Relaxed structures: Fm-3m Rb2S(111) on Fd-3m Si(100)

3 cells of Rb2S(111) on 5 of Si(100), with [10-1] along [001]; the film is strained by −0.5% and −4.2% in the plane and +2.4% along its normal. The learned potential PET-MAD placed the film on the substrate, for up to three pairs of terminations. DFT then relaxed up to 6 Å on each side of the interface, with the rest of the substrate held and the rest of the film rigid, and the same atoms of each slab alone.

The interface (10 H, 30 Rb, 15 S and 85 Si atoms), relaxed in r2SCAN+rVV10:
140
Lattice="3.8403 3.8403 0 -11.5209 7.6806 0 0 0 60.48" pbc="T T F"
H -1.918 1.659 7.594
H -5.758 5.5 7.594
H -1.917 5.5 7.594
H -9.598 9.34 7.594
H -5.758 9.34 7.594
H -1.926 3.691 8.744
H 1.915 3.691 8.744
H -9.606 7.531 8.744
H -5.766 7.531 8.744
H -1.926 7.531 8.744
Si -1.92 2.223 8.968
Si 1.92 2.223 8.968
Si -5.761 6.063 8.968
Si -1.92 6.063 8.968
Si -5.761 9.904 8.968
Si -0.001 1.895 10.259
Si -7.682 5.736 10.259
Si -3.842 5.736 10.259
Si -0.001 5.736 10.259
Si -7.682 9.576 10.259
Si -3.84 3.818 11.616
Si 0 3.818 11.616
Si -7.68 7.658 11.616
Si -3.84 7.658 11.616
Si -7.68 11.498 11.616
Si -5.761 3.842 12.972
Si -1.921 3.842 12.972
Si 1.92 3.842 12.972
Si -9.601 7.683 12.972
Si -5.761 7.683 12.972
Si -1.92 1.92 14.326
Si 1.92 1.92 14.326
Si -5.76 5.76 14.326
Si -1.92 5.76 14.326
Si -5.76 9.601 14.326
Si 0 1.92 15.684
Si -7.681 5.76 15.684
Si -3.84 5.76 15.684
Si 0 5.76 15.684
Si -7.681 9.601 15.684
Si 0 0 17.042
Si -3.84 3.84 17.042
Si 0 3.84 17.042
Si -7.681 7.681 17.042
Si -3.84 7.681 17.042
Si -5.76 3.84 18.399
Si -1.92 3.84 18.399
Si 1.92 3.84 18.399
Si -9.601 7.681 18.399
Si -5.76 7.681 18.399
Si -1.92 1.92 19.757
Si 1.92 1.92 19.757
Si -5.76 5.76 19.757
Si -1.92 5.76 19.757
Si -5.76 9.601 19.757
Si 0 1.92 21.115
Si -7.681 5.76 21.115
Si -3.84 5.76 21.115
Si 0 5.76 21.115
Si -7.681 9.601 21.115
Si 0 0 22.473
Si -3.84 3.84 22.473
Si 0 3.84 22.473
Si -7.681 7.681 22.473
Si -3.84 7.681 22.473
Si -5.76 3.84 23.831
Si -1.92 3.84 23.831
Si 1.92 3.84 23.831
Si -9.601 7.681 23.831
Si -5.76 7.681 23.831
Si -1.92 1.92 25.188
Si 1.92 1.92 25.188
Si -5.76 5.76 25.188
Si -1.92 5.76 25.188
Si -5.76 9.601 25.188
Si -0.006 5.89 26.518
Si -7.673 9.53 26.469
Si 0.001 1.905 26.565
Si -7.687 5.715 26.631
Si -3.843 5.764 26.558
Si 0.004 3.962 27.782
Si -7.633 11.386 27.839
Si -7.709 7.71 27.923
Si -3.869 3.916 28.012
Si -3.843 7.587 28.03
Si 1.911 3.785 29.108
Si -1.866 4.067 29.28
Si -9.624 7.662 29.285
Si -5.833 7.708 29.342
Si -0.891 2.003 29.517
Si -1.914 7.634 29.496
Si 1.201 1.986 30.458
Si -6.706 5.793 30.627
Si -0.855 5.672 30.709
Si -5.315 9.614 30.661
Rb -3.764 6.772 31.914
Rb -1.843 1.62 32.462
Rb -8.276 8.469 32.554
S -1.337 5.047 32.947
S -6.415 5.803 32.91
S -7.506 11.289 34.005
Rb -4.166 3.946 34.253
Rb -5.436 9.05 34.379
Rb 0.972 2.749 34.542
Rb -1.24 4.891 36.691
Rb -6.403 6.19 36.698
Rb -7.647 11.306 37.047
S 0.901 2.747 37.905
S -4.22 4.027 37.905
S -5.5 9.148 37.905
Rb -2.066 1.875 39.08
Rb -3.347 6.995 39.08
Rb -8.467 8.276 39.08
Rb 0.884 2.767 41.295
Rb -4.236 4.047 41.295
Rb -5.516 9.167 41.295
S -2.086 1.894 42.468
S -3.366 7.014 42.468
S -8.486 8.294 42.468
Rb -1.213 4.862 43.643
Rb -6.333 6.142 43.643
Rb -7.614 11.262 43.643
Rb -2.103 1.913 45.858
Rb -3.383 7.034 45.858
Rb -8.503 8.314 45.858
S -1.233 4.88 47.03
S -6.353 6.161 47.03
S -7.633 11.281 47.03
Rb 0.92 2.728 48.205
Rb -4.2 4.009 48.205
Rb -5.48 9.129 48.205
Rb -1.263 4.917 50.402
Rb -6.383 6.197 50.402
Rb -7.663 11.318 50.402
S 0.895 2.77 51.617
S -4.226 4.05 51.617
S -5.506 9.17 51.617
Rb -2.083 1.898 52.875
Rb -3.363 7.019 52.875
Rb -8.484 8.299 52.875

The strained slab of Fm-3m Rb2S(111) alone (30 Rb and 15 S atoms), relaxed in r2SCAN+rVV10:
45
Lattice="3.8403 3.8403 0 -11.5209 7.6806 0 0 0 34.56" pbc="T T F"
Rb -2.093 1.916 6.943
Rb -3.372 7.036 6.941
Rb -8.494 8.316 6.939
S -1.226 4.89 8.137
S -6.347 6.17 8.134
S -7.627 11.29 8.135
Rb -4.193 4.02 9.349
Rb -5.474 9.139 9.349
Rb 0.927 2.738 9.35
Rb -1.263 4.936 11.528
Rb -6.383 6.216 11.526
Rb -7.662 11.336 11.526
S 0.891 2.783 12.724
S -4.229 4.064 12.724
S -5.509 9.184 12.724
Rb -2.076 1.911 13.899
Rb -3.356 7.032 13.899
Rb -8.476 8.312 13.899
Rb 0.875 2.803 16.114
Rb -4.245 4.083 16.114
Rb -5.526 9.204 16.114
S -2.095 1.93 17.287
S -3.376 7.05 17.287
S -8.496 8.331 17.287
Rb -1.222 4.898 18.461
Rb -6.343 6.178 18.461
Rb -7.623 11.299 18.461
Rb -2.112 1.95 20.677
Rb -3.392 7.07 20.677
Rb -8.512 8.35 20.677
S -1.242 4.917 21.849
S -6.362 6.197 21.849
S -7.643 11.317 21.849
Rb 0.911 2.765 23.024
Rb -4.209 4.045 23.024
Rb -5.489 9.165 23.024
Rb -1.272 4.954 25.221
Rb -6.393 6.234 25.221
Rb -7.673 11.354 25.221
S 0.885 2.806 26.436
S -4.235 4.086 26.436
S -5.515 9.207 26.436
Rb -2.093 1.935 27.694
Rb -3.373 7.055 27.694
Rb -8.493 8.335 27.694
